Relaxed structures: amorphous SiO2/HfO2 with an oxide layer of 75% Sn and 25% Tl

Each slab has the added oxide between SiO2 below and HfO2 above. Learned potentials melted, quenched and relaxed it. DFT then relaxed only its middle, for up to 12 steps.

A slab (Hf24O109Si24Sn6Tl2), relaxed in r2SCAN:
165
Lattice="10.5 0 0 0 10.5 0 0 0 29" pbc="T T F"
O 3.533 9.895 5.105
O 1.272 0.677 5.194
O 3.287 2.171 5.161
O 9.991 2.781 5.548
O 3.229 7.18 5.454
Si 2.821 0.724 5.708
O 2.45 4.68 5.671
O 5.011 3.895 5.848
O 9.232 0.253 5.897
Si 0.002 1.269 5.955
O 7.404 2.807 6.004
Si 3.462 3.5 6.067
Si 3.416 8.642 6.135
Si 2.376 6.126 6.366
Si 8.826 3.444 6.476
O 0.836 6.633 6.528
O 8.62 5.064 6.574
Si 6.089 3.212 6.852
O 1.993 8.897 6.931
O 7.237 9.408 7.022
O 4.726 8.61 7.068
Si 8.752 9.887 7.196
O 3.221 0.674 7.314
O 6.768 6.92 7.268
O 9.786 8.64 7.369
O 0.48 1.343 7.514
Si 0.744 7.982 7.458
O 5.498 1.942 7.674
O 3.233 3.182 7.667
Si 7.53 5.58 7.69
Si 6.188 8.374 7.686
O 6.457 4.384 7.903
O 3.021 6.167 7.88
O 9.069 2.975 8.017
Si 3.953 1.817 8.216
O 8.807 0.345 8.516
Si 9.789 1.639 8.575
O 1.132 7.661 8.995
O 8.161 5.827 9.185
Si 2.624 7.022 9.223
O 6.142 8.442 9.31
O 3.609 8.256 9.679
O 3.854 1.634 9.799
O 10.379 1.524 10.07
O 1.888 3.202 10.34
O 10.071 4.507 10.293
O 2.528 6.015 10.418
Si 5.047 8.307 10.513
Si 8.616 5.201 10.608
Si 3.263 2.604 10.997
Tl 1.841 9.935 11.084
O 8.087 1.834 11.165
Si 0.746 3.91 11.241
O 7.406 4.227 11.24
O 4.306 3.798 11.376
O 5.097 6.963 11.423
O 5.169 9.65 11.424
Si 9.634 1.657 11.512
O 9.062 6.319 11.713
Sn 3.688 5.595 11.909
Si 7.053 2.752 12.002
O 2.846 1.666 12.231
O 5.815 1.652 12.186
O 10.352 2.921 12.214
O 1.6 4.778 12.288
O 9.765 0.421 12.474
Si 5.48 0.098 12.74
O 9.697 8.553 12.974
Si 9.546 6.967 13.147
O 7.447 3.095 13.551
Si 10.127 9.933 13.702
O 4.144 10.418 13.718
O 3.46 5.779 13.845
O 0.461 6.6 13.816
O 6.521 10.058 13.838
O 1.185 10.307 13.996
O 8.319 6.454 14.132
Hf 2.634 1.189 14.231
Sn 1.605 5.065 14.293
O 1.801 3.022 14.413
Sn 8.371 4.537 14.488
O 10.207 4.253 14.987
O 9.216 10.014 15.029
O 4.883 1.731 15.299
Tl 5.371 6.852 15.405
Hf 5.496 10.194 15.665
O 7.133 4.45 16.01
O 7.298 1.024 16.213
O 2.25 1.466 16.242
O 9.85 1.694 16.223
Si 8.847 0.466 16.284
Hf 0.789 3.008 16.308
O 2.026 4.795 16.299
Sn 6.127 2.715 16.446
O 3.843 9.131 16.433
O 6.858 8.998 16.536
O 5.012 0.571 17.72
O 4.46 3.318 17.731
O 9.84 3.921 17.717
O 9.206 10.088 17.67
O 6.838 6.605 17.867
O 4.167 6.673 17.891
O 9.344 6.774 17.896
O 1.682 6.969 17.88
Sn 3.207 1.545 17.976
Hf 7.988 8.321 17.997
O 7.098 3.183 18.134
Hf 2.778 5.187 18.148
Sn 2.86 8.593 18.124
Hf 8.074 5.004 18.212
O 1.77 3.001 18.302
O 1.93 0.002 18.44
Hf 5.463 6.746 19.41
Hf 0.212 6.875 19.406
O 6.613 8.664 19.428
Hf 0.057 10.195 19.396
Hf 0.138 3.474 19.48
Hf 5.614 3.256 19.561
O 1.351 5.17 19.613
Hf 5.611 10.443 19.566
O 1.275 8.559 19.703
O 9.935 1.578 19.803
O 6.634 5.042 19.762
O 9.265 8.602 19.838
O 4.093 8.654 19.768
O 3.997 1.605 19.884
O 4.079 5.021 19.87
O 9.27 5.044 19.937
O 6.624 1.514 19.981
O 5.171 3.331 21.561
O 10.424 3.326 21.577
O 5.172 6.833 21.557
O 10.423 6.828 21.577
O 5.17 10.334 21.56
O 10.422 10.324 21.574
O 2.646 3.331 21.759
O 7.897 3.334 21.765
O 2.643 6.831 21.754
O 7.899 6.836 21.766
O 2.643 10.328 21.755
O 7.895 10.337 21.767
Hf 3.763 1.58 22.041
Hf 3.762 5.083 22.041
Hf 3.761 8.581 22.039
Hf 9.014 1.584 22.061
Hf 9.014 5.084 22.061
Hf 9.013 8.586 22.06
Hf 6.424 3.335 23.148
Hf 6.424 6.835 23.145
Hf 6.422 10.336 23.149
Hf 1.183 3.327 23.156
Hf 1.181 6.829 23.156
Hf 1.181 10.326 23.154
O 5.132 1.587 23.517
O 10.391 1.577 23.53
O 5.131 5.088 23.515
O 10.386 5.076 23.534
O 5.131 8.585 23.513
O 10.386 8.584 23.533
O 2.333 1.577 23.573
O 7.574 1.587 23.583
O 2.329 5.082 23.573
O 7.571 5.085 23.578
O 2.33 8.575 23.573
O 7.571 8.587 23.579

A slab (Hf24O109Si24Sn6Tl2), relaxed in r2SCAN:
165
Lattice="10.5 0 0 0 10.5 0 0 0 29" pbc="T T F"
O 6.418 1.572 5.125
O 4.098 6.416 5.126
O 6.151 4.342 5.151
O 1.29 6.825 5.17
O 8.534 3.008 5.298
O 9.166 7.465 5.27
O 7.341 9.453 5.431
O 0.769 2.7 5.697
Si 6.956 3.012 5.694
O 6.619 6.899 5.702
O 4.811 10.078 5.69
O 10.021 4.987 5.759
Si 5.498 5.743 5.758
Si 6.309 0.128 5.884
Si 10.364 6.546 5.9
Si 2.75 7.057 5.865
Si 7.791 7.989 5.984
Si 9.867 3.431 6.105
O 2.774 8.665 6.096
O 2.642 0.963 6.155
Si 3.431 10.082 6.519
Si 2.055 2.389 6.653
O 3.116 3.634 6.673
O 6.863 2.955 7.327
O 5.06 5.32 7.264
O 2.64 6.227 7.259
O 6.517 0.387 7.469
O 10.346 6.828 7.511
Si 3.524 4.917 7.617
O 8.091 8.083 7.592
O 9.66 3.035 7.68
O 3.594 10.123 8.125
O 1.585 2.335 8.211
Si 6.589 1.735 8.354
Si 9.029 7.041 8.431
O 8.13 5.674 8.605
Si 0.2 2.828 8.931
O 5.168 2.01 9.069
O 3.385 4.52 9.171
O 7.69 1.588 9.503
O 0.247 4.296 9.606
Si 3.24 9.905 9.675
O 9.493 7.736 9.802
O 10.395 1.75 10.139
Si 7.637 5.615 10.203
O 1.837 9.212 10.207
O 2.26 6.596 10.254
O 4.134 8.659 10.303
O 6.531 4.466 10.424
O 3.425 0.774 10.529
O 7.759 9.667 10.457
Si 4.755 1.666 10.582
Si 3.029 5.207 10.587
O 7.169 7.125 10.649
Si 7.483 0.691 10.835
Si 2.736 7.993 10.887
Si 8.359 8.25 10.858
O 5.941 0.827 11.328
O 8.763 5.378 11.406
O 4.401 5.563 11.398
O 4.555 2.986 11.467
Sn 0.175 4.619 11.542
O 2.149 4.338 11.605
Si 5.437 4.348 11.624
Si 10.076 1.577 11.748
O 8.478 1.257 11.941
O 9.086 8.305 12.304
O 0.318 0.372 12.515
O 10.369 2.953 12.523
O 2.815 7.74 12.472
O 6.087 4.31 13.067
O 0.247 5.822 13.112
Sn 8.899 6.567 13.36
O 6.995 7.134 13.642
Si 3.032 8.192 14.01
Hf 0.023 9.785 14.122
Tl 4.275 0.96 14.236
O 2.128 9.518 14.19
O 4.64 8.295 14.329
Tl 2.077 4.343 14.375
O 8.442 4.866 14.461
O 9.859 7.862 14.696
Si 6.043 7.599 14.843
Sn 6.483 4.318 14.945
O 8.994 0.118 15.016
O 2.451 7.063 15.047
O 5.218 2.92 15.645
O 5.676 6.123 15.636
O 6.767 8.657 15.848
Sn 0.794 7.512 16.026
Sn 9.264 4.414 16.282
O 0.638 9.539 16.3
O 0.068 2.876 16.383
O 7.538 3.345 16.436
O 0.435 5.605 16.518
Hf 8.137 9.894 16.608
O 8.05 5.928 16.966
Hf 5.921 2.442 17.547
O 7.162 0.772 17.686
Sn 6.26 6.125 17.742
O 4.452 1.159 17.835
O 9.037 8.599 17.848
O 0.994 7.596 18.011
O 5.206 4.4 18.132
O 5.027 7.576 18.053
O 9.68 0.718 18.167
Hf 0.414 2.466 18.277
O 9.721 4.278 18.353
Hf 0.688 9.668 18.391
Hf 0.826 5.709 18.68
O 1.712 1.022 18.765
O 1.9 3.879 18.759
O 2.571 9.281 19.088
O 7.267 2.795 19.35
Hf 3.614 0.638 19.512
O 7.44 6.194 19.514
Hf 8.281 0.968 19.611
O 2.534 6.187 19.552
Hf 3.876 7.828 19.633
Hf 3.744 4.426 19.653
Hf 8.545 8.049 19.72
Hf 8.396 4.414 19.819
O 7.511 9.654 19.931
O 4.424 2.55 20.128
O 9.806 2.525 20.131
O 9.988 6.089 20.143
O 10.18 9.337 20.139
O 4.87 6.015 20.248
O 4.778 9.602 20.202
O 3.557 0.815 21.798
O 8.807 0.815 21.8
O 3.557 4.317 21.798
O 8.807 4.316 21.8
O 3.558 7.815 21.797
O 8.807 7.813 21.799
O 0.834 0.812 22
O 6.086 0.814 21.996
O 0.835 4.312 21.998
O 6.086 4.313 21.995
O 0.835 7.812 21.997
O 6.085 7.814 21.994
Hf 4.974 2.565 22.281
Hf 10.223 2.561 22.286
Hf 4.973 6.064 22.28
Hf 10.223 6.061 22.285
Hf 4.974 9.565 22.282
Hf 10.224 9.56 22.285
Hf 2.31 0.811 23.385
Hf 7.559 0.813 23.385
Hf 2.31 4.311 23.385
Hf 7.56 4.313 23.385
Hf 2.311 7.81 23.384
Hf 7.559 7.813 23.384
O 1.165 2.562 23.813
O 3.606 2.564 23.753
O 6.414 2.565 23.808
O 8.855 2.565 23.759
O 1.167 6.061 23.81
O 3.607 6.064 23.756
O 6.415 6.064 23.807
O 8.856 6.064 23.759
O 1.165 9.56 23.81
O 3.607 9.563 23.754
O 6.414 9.564 23.807
O 8.856 9.562 23.758

A slab (Hf24O109Si24Sn6Tl2), relaxed in r2SCAN:
165
Lattice="10.5 0 0 0 10.5 0 0 0 29" pbc="T T F"
O 2.559 4.74 5.096
O 4.433 6.752 5.11
O 5.259 4.156 5.166
O 10.474 4.151 5.433
Si 4.066 5.213 5.544
O 2.59 8.597 5.543
O 5.133 9.379 5.606
O 5.955 1.586 5.651
O 7.864 3.404 5.844
O 10.284 9.016 5.821
Si 4.122 8.143 5.949
Si 6.244 3.152 6.03
Si 1.242 4.993 6.048
O 0.971 6.608 6.079
O 7.634 10.082 6.107
Si 6.064 0.06 6.264
Si 1.165 8.214 6.251
Si 9.262 3.897 6.508
Si 8.955 9.348 6.747
O 3.843 5.244 7.143
O 9.126 5.378 7.15
O 8.441 7.936 7.321
O 4.256 7.725 7.547
O 5.896 3.523 7.576
O 1.379 4.453 7.6
O 9.848 2.943 7.723
O 5.434 0.229 7.764
O 1.408 8.662 7.784
O 6.817 6.023 7.924
Si 8.358 6.497 8
O 9.446 10.3 7.961
Si 3.867 6.323 8.337
Si 6.134 4.733 8.638
Si 0.545 3.571 8.697
O 2.576 6.695 9.188
O 4.852 5.488 9.337
Si 1.588 7.979 9.305
Si 5.826 0.168 9.359
O 7.211 9.799 9.353
Si 8.762 10.336 9.428
O 1.537 2.657 9.549
O 8.721 6.734 9.509
O 10.415 4.671 9.712
O 7.226 4.306 9.768
O 8.792 1.381 9.939
O 6.243 1.495 10.248
O 2.123 9.204 10.179
O 4.576 10.058 10.185
Si 9.879 6.03 10.344
O 0.497 7.213 10.318
O 9.414 9.474 10.656
Si 7.652 1.652 11.078
Si 3.272 9.843 11.117
Sn 2.222 3.612 11.29
Si 7.652 4.554 11.329
O 4.288 3.552 11.416
O 8.999 5.479 11.619
O 2.646 0.713 11.79
O 7.899 3.038 11.848
O 6.399 5.197 12.083
O 7.9 0.482 12.202
Si 9 9.776 12.216
O 3.558 8.825 12.342
Si 4.984 4.485 12.528
O 4.031 5.765 12.876
O 8.318 8.515 12.987
O 10.373 10.039 13.042
Sn 1.448 0.631 13.343
O 0.789 2.454 13.454
Tl 0.463 6.905 13.516
Hf 4.134 7.515 13.681
O 5.355 3.56 13.813
O 6.004 7.776 14.127
Si 7.528 8.179 14.38
O 9.907 4.421 14.628
O 2.001 4.43 14.687
Si 0.706 3.447 14.751
O 2.164 0.045 15.014
O 2.735 7.4 15.039
O 8.299 6.948 15.102
O 7.569 9.473 15.377
O 5.087 10.379 15.401
Sn 5.425 3.903 15.72
O 0.633 2.634 16.132
Hf 8.99 5.379 16.078
O 4.454 5.556 16.057
Sn 2.468 5.704 16.129
O 3.994 2.578 16.241
O 7.378 4.067 16.174
Si 6.464 10.303 16.252
Sn 3.494 0.558 16.364
O 0.481 6.316 16.391
O 7.101 1.199 16.765
O 6.08 9.237 17.541
O 2.907 9.48 17.606
O 9.414 4.046 17.744
O 2.297 4.197 17.83
Tl 0.556 7.995 17.776
O 2.263 1.481 17.949
O 8.846 6.508 17.882
O 2.606 6.805 17.937
O 4.847 0.984 17.995
Hf 7.704 2.77 17.954
O 5.72 3.69 18.031
O 9.222 9.153 17.982
Hf 0.567 2.759 18.142
O 9.393 1.54 18.159
O 5.852 6.774 18.182
Hf 3.909 2.852 18.388
Hf 4.221 8.032 18.362
Hf 7.573 8.015 18.43
O 0.754 9.516 19.416
Hf 2.422 0.142 19.514
Hf 9.424 0.081 19.487
Hf 9.339 5.356 19.525
Hf 2.249 5.473 19.549
Sn 5.826 0.242 19.583
O 7.618 4.253 19.569
Hf 5.85 5.283 19.558
O 0.565 4.201 19.678
O 7.322 1.621 19.784
O 4.006 4.354 19.789
O 4.231 9.46 19.807
O 7.504 9.548 19.781
O 0.52 6.732 19.889
O 0.652 1.466 19.971
O 3.991 6.853 20.012
O 3.912 1.651 20.09
O 7.595 6.787 20.061
O 2.29 0.401 21.648
O 5.788 0.401 21.648
O 9.292 0.401 21.649
O 2.288 5.652 21.647
O 5.79 5.652 21.647
O 9.291 5.652 21.645
O 2.29 2.926 21.84
O 5.79 2.927 21.843
O 9.287 2.927 21.84
O 2.289 8.178 21.838
O 5.79 8.178 21.842
O 9.289 8.178 21.84
Hf 0.538 1.812 22.13
Hf 4.039 1.812 22.131
Hf 7.538 1.812 22.131
Hf 0.538 7.062 22.129
Hf 4.039 7.063 22.129
Hf 7.539 7.063 22.129
Hf 2.29 4.398 23.23
Hf 5.79 4.399 23.23
Hf 9.289 4.399 23.23
Hf 2.289 9.648 23.231
Hf 5.79 9.649 23.232
Hf 9.29 9.648 23.232
O 0.54 0.443 23.605
O 4.039 0.442 23.606
O 7.539 0.441 23.605
O 0.538 5.693 23.603
O 4.038 5.692 23.603
O 7.541 5.692 23.603
O 0.538 3.251 23.653
O 4.039 3.251 23.656
O 7.539 3.25 23.658
O 0.54 8.5 23.654
O 4.038 8.5 23.655
O 7.54 8.5 23.657

A slab (Hf24O109Si24Sn6Tl2), relaxed in r2SCAN:
165
Lattice="10.5 0 0 0 10.5 0 0 0 29" pbc="T T F"
O 8.712 0.802 5.167
O 3.571 0.845 5.334
O 0.924 1.578 5.281
O 3.072 6.178 5.322
O 9.361 3.34 5.409
O 2.744 3.464 5.422
O 8.337 8.736 5.608
O 6.132 10.405 5.565
Si 9.87 1.815 5.746
O 0.664 5.128 5.73
O 8.807 6.131 5.818
O 4.128 8.732 5.792
Si 2.43 1.911 5.851
Si 7.721 10.218 5.91
Si 2.249 4.91 5.971
Si 4.583 10.281 6.092
Si 9.651 4.77 6.152
Si 3.612 7.319 6.379
Si 8.448 7.494 6.648
O 9.931 1.533 7.35
O 4.711 6.505 7.257
O 7.008 7.413 7.342
O 2.352 7.602 7.388
O 2.51 1.845 7.478
O 7.852 10.403 7.523
O 2.392 4.998 7.596
O 4.439 0.126 7.695
O 9.295 4.494 7.725
O 9.434 7.773 7.926
O 7.606 2.42 8.019
O 6.715 4.896 8.107
Si 6.062 6.389 8.117
Si 8.604 1.15 8.204
Si 2.115 6.365 8.427
Si 3.667 1.329 8.496
Si 7.96 3.932 8.477
O 4.771 2.489 8.872
O 0.653 6.413 9.116
Si 10.049 7.554 9.43
O 2.992 0.511 9.672
O 3.073 6.329 9.719
O 5.749 6.635 9.679
O 9.08 1.191 9.77
O 8.351 3.776 10.045
O 0.305 8.8 10.22
Si 5.122 2.621 10.487
O 8.953 7 10.486
O 6.332 1.537 10.666
Si 9.161 2.535 10.724
O 5.5 4.152 10.785
O 0.18 3.059 11.018
Si 5.607 5.755 11.047
Si 3.297 0.523 11.246
O 7.263 8.786 11.159
Si 2.772 6.31 11.307
O 3.877 2.063 11.439
Si 7.971 7.402 11.738
Si 1.113 8.994 11.655
Sn 6.337 10.366 11.672
O 1.885 5.021 11.76
O 2.116 7.702 11.787
O 4.44 9.983 11.762
O 1.924 10.418 11.803
O 4.28 6.171 11.912
O 6.892 6.184 11.91
O 8.498 2.133 12.133
Si 0.651 4.074 12.212
O 9.873 4.962 12.738
O 0.257 9.107 12.979
O 8.537 7.632 13.204
O 6.913 0.489 13.455
Si 7.594 2.031 13.461
O 6.274 2.975 13.505
O 0.906 3.185 13.578
Sn 9.551 4.169 14.518
Sn 9.681 8.61 14.516
O 8.534 2.501 14.691
O 3.496 2.653 14.663
Tl 4.252 6.596 14.994
O 8.801 10.31 14.972
Tl 2.504 9.832 15.142
Sn 5.327 2.886 15.248
O 8.248 5.319 15.388
Sn 1.76 2.886 15.453
Sn 7.02 9.902 15.625
O 0.598 8.19 15.826
O 0.906 1.211 15.926
O 0.506 4.451 15.855
O 8.301 7.951 15.914
O 5.633 8.53 15.909
O 5.911 1.13 15.995
O 5.492 4.651 16
Si 8.266 6.463 16.474
O 1.922 3.121 17.534
O 7.022 6.391 17.541
O 9.501 6.293 17.587
O 1.818 9.867 17.703
O 7.085 9.998 17.674
O 4.526 2.851 17.757
O 7.003 2.945 17.83
O 1.618 6.408 17.808
O 9.793 9.948 17.831
Hf 0.518 1.101 17.944
O 9.848 2.893 17.904
O 4.5 6.491 17.854
Hf 0.599 8.244 17.911
Hf 5.663 8.224 18.037
O 4.551 9.974 17.952
Hf 5.75 4.628 18.059
Hf 0.556 4.661 18.066
Hf 5.812 1.207 18.181
Hf 3.151 2.935 19.281
Hf 8.407 2.917 19.312
Hf 3.062 6.441 19.319
Hf 3.104 9.936 19.335
Hf 8.441 9.927 19.314
O 1.976 1.24 19.384
Hf 8.353 6.44 19.401
O 7.204 8.162 19.416
O 7.238 4.754 19.523
O 1.985 8.192 19.519
O 7.262 1.14 19.591
O 1.971 4.623 19.558
O 4.503 4.639 19.718
O 9.778 4.771 19.734
O 9.77 8.099 19.672
O 9.759 1.14 19.77
O 4.5 1.238 19.801
O 4.485 8.183 19.779
O 3.362 2.921 21.432
O 8.617 2.94 21.431
O 3.368 6.411 21.437
O 8.62 6.439 21.43
O 3.361 9.934 21.441
O 8.614 9.928 21.439
O 0.639 2.933 21.633
O 5.891 2.93 21.619
O 0.646 6.434 21.63
O 5.892 6.427 21.621
O 0.64 9.93 21.645
O 5.886 9.932 21.635
Hf 4.77 1.182 21.921
Hf 10.027 1.183 21.924
Hf 4.771 4.677 21.915
Hf 10.027 4.685 21.917
Hf 4.778 8.176 21.919
Hf 10.027 8.18 21.928
Hf 2.111 2.929 23.02
Hf 7.355 2.935 23.012
Hf 2.11 6.425 23.022
Hf 7.36 6.43 23.012
Hf 2.111 9.928 23.029
Hf 7.358 9.932 23.02
O 3.401 1.182 23.397
O 6.208 1.188 23.444
O 8.647 1.189 23.386
O 0.957 4.683 23.449
O 3.4 4.668 23.392
O 6.206 4.681 23.441
O 8.647 4.689 23.382
O 3.402 8.172 23.386
O 6.211 8.178 23.443
O 8.65 8.181 23.395
O 0.96 1.183 23.454
O 0.962 8.175 23.459

A slab (Hf24O109Si24Sn6Tl2), relaxed in r2SCAN:
165
Lattice="10.5 0 0 0 10.5 0 0 0 29" pbc="T T F"
O 4.519 5.859 5.034
O 4.384 8.617 5.135
O 6.736 7.377 5.173
O 4.951 3.143 5.368
O 8.844 5.83 5.511
O 5.227 0.574 5.57
Si 5.155 7.275 5.557
O 8.979 3.137 5.71
O 2.621 10.382 5.823
O 0.638 4.596 5.967
Si 4.517 4.554 6.025
Si 4.161 9.939 6.042
Si 8.043 7.101 6.108
O 8.569 0.456 6.216
Si 9.541 4.578 6.227
O 9.036 8.365 6.17
O 1.422 2.11 6.278
Si 5.426 1.963 6.385
Si 8.461 1.982 6.732
O 3.075 4.313 6.718
Si 1.624 3.633 6.832
Si 1.598 0.597 6.858
O 6.899 2.22 6.951
Si 9.264 9.726 7.006
O 5.689 4.797 7.132
O 0.322 10.137 7.051
O 5.017 7.252 7.183
O 7.51 6.721 7.605
O 4.508 1.939 7.739
O 4.37 9.854 7.681
O 9.303 4.631 7.86
Si 6.006 6.187 7.904
O 9.339 2.092 8.113
O 2.257 0.732 8.337
O 1.1 3.578 8.385
Si 3.866 0.668 8.523
O 8.564 9.489 8.473
Si 10.008 3.449 8.745
O 5.934 5.738 9.463
O 9.729 6.725 9.915
O 4.319 0.683 10.042
Sn 8.858 8.482 10.102
O 9.631 3.97 10.242
O 5.059 3.19 10.32
O 3.582 5.466 10.382
Si 5.076 4.779 10.524
Tl 1.024 1.688 10.888
Si 9.475 5.468 10.94
O 1.989 7.475 10.963
O 7.178 8.362 10.983
Si 4.439 1.897 11.153
Si 3.434 6.776 11.311
O 10.024 9.571 11.292
O 4.66 7.682 11.654
O 3.025 2.175 11.792
O 8.193 5.726 11.836
O 0.291 5.496 11.947
O 5.575 5.143 12.008
Sn 6.53 6.893 12.12
O 5.539 1.369 12.248
Si 1.161 6.804 12.197
O 2.643 6.194 12.807
Si 10.343 9.389 12.865
O 0.44 7.886 13.114
O 1.038 10.493 13.252
Si 5.483 1.097 13.835
O 8.997 9.407 13.762
O 6.637 7.431 13.984
Si 2.399 0.119 14.231
O 3.846 0.899 14.195
O 6.464 10.345 14.248
O 2.824 3.975 14.256
Si 2.875 5.561 14.369
O 2.773 9.108 14.516
O 6.02 2.356 14.662
Si 7.878 9.843 14.898
O 1.614 6.247 15.142
O 4.074 6.4 15.051
O 1.686 1.096 15.435
Tl 9.507 5.199 15.365
O 8.685 0.638 15.547
O 6.607 5.202 15.81
Hf 5.984 7.04 15.777
Sn 2.576 2.91 15.92
Hf 2.475 7.847 15.993
O 7.589 8.748 16.102
Sn 6.279 3.299 16.334
Sn 10.4 0.466 16.444
O 0.865 3.684 16.422
O 0.808 9.125 16.421
O 4.29 3.67 16.543
O 4.377 8.25 16.682
O 7.962 3.072 17.294
O 10.397 1.776 17.947
O 5.592 2.024 18.038
O 6.47 7.175 17.953
O 2.184 7.391 18.02
O 2.614 2.246 18.11
O 9.523 10.002 18.087
O 2.588 4.741 18.303
O 9.586 7.466 18.252
O 6.088 9.867 18.286
O 2.534 9.952 18.307
Hf 7.821 8.773 18.354
Hf 0.844 3.64 18.473
O 6.258 4.439 18.509
O 9.443 4.496 18.499
Sn 4.309 9.028 18.508
Hf 0.73 8.809 18.573
Hf 4.288 3.618 18.668
Si 7.879 3.847 18.794
Hf 6.076 0.966 19.649
Hf 2.524 0.978 19.741
Hf 9.595 0.984 19.702
Hf 2.546 6.226 19.698
Hf 6.134 6.211 19.712
Hf 9.585 6.184 19.784
O 7.902 2.541 19.899
O 7.869 10.428 19.858
O 0.827 5.15 19.973
O 4.353 5.206 19.986
O 4.327 7.674 19.98
O 0.744 10.342 19.997
O 4.319 10.45 20.009
O 7.836 5.099 20.072
O 7.757 7.688 20.147
O 0.827 2.419 20.188
O 4.241 2.411 20.249
O 0.846 7.64 20.218
O 2.573 1.318 21.844
O 6.066 1.316 21.845
O 9.56 1.316 21.846
O 2.57 6.574 21.819
O 6.063 6.57 21.823
O 9.562 6.571 21.82
O 2.57 3.845 22.029
O 6.065 3.842 22.04
O 9.566 3.842 22.035
O 2.572 9.101 22.017
O 6.075 9.099 22.02
O 9.57 9.1 22.018
Hf 0.818 2.73 22.327
Hf 4.317 2.727 22.331
Hf 7.815 2.728 22.332
Hf 0.821 7.985 22.298
Hf 4.322 7.982 22.299
Hf 7.82 7.981 22.302
Hf 2.573 0.06 23.422
Hf 6.072 0.06 23.424
Hf 9.57 0.06 23.423
Hf 2.569 5.323 23.408
Hf 6.066 5.323 23.415
Hf 9.567 5.322 23.41
O 0.819 1.356 23.797
O 4.319 1.355 23.806
O 7.815 1.357 23.807
O 0.82 4.175 23.844
O 7.817 4.175 23.85
O 0.817 6.614 23.769
O 4.315 6.614 23.777
O 7.815 6.615 23.778
O 0.822 9.412 23.836
O 4.323 9.411 23.836
O 7.824 9.412 23.841
O 4.314 4.172 23.852
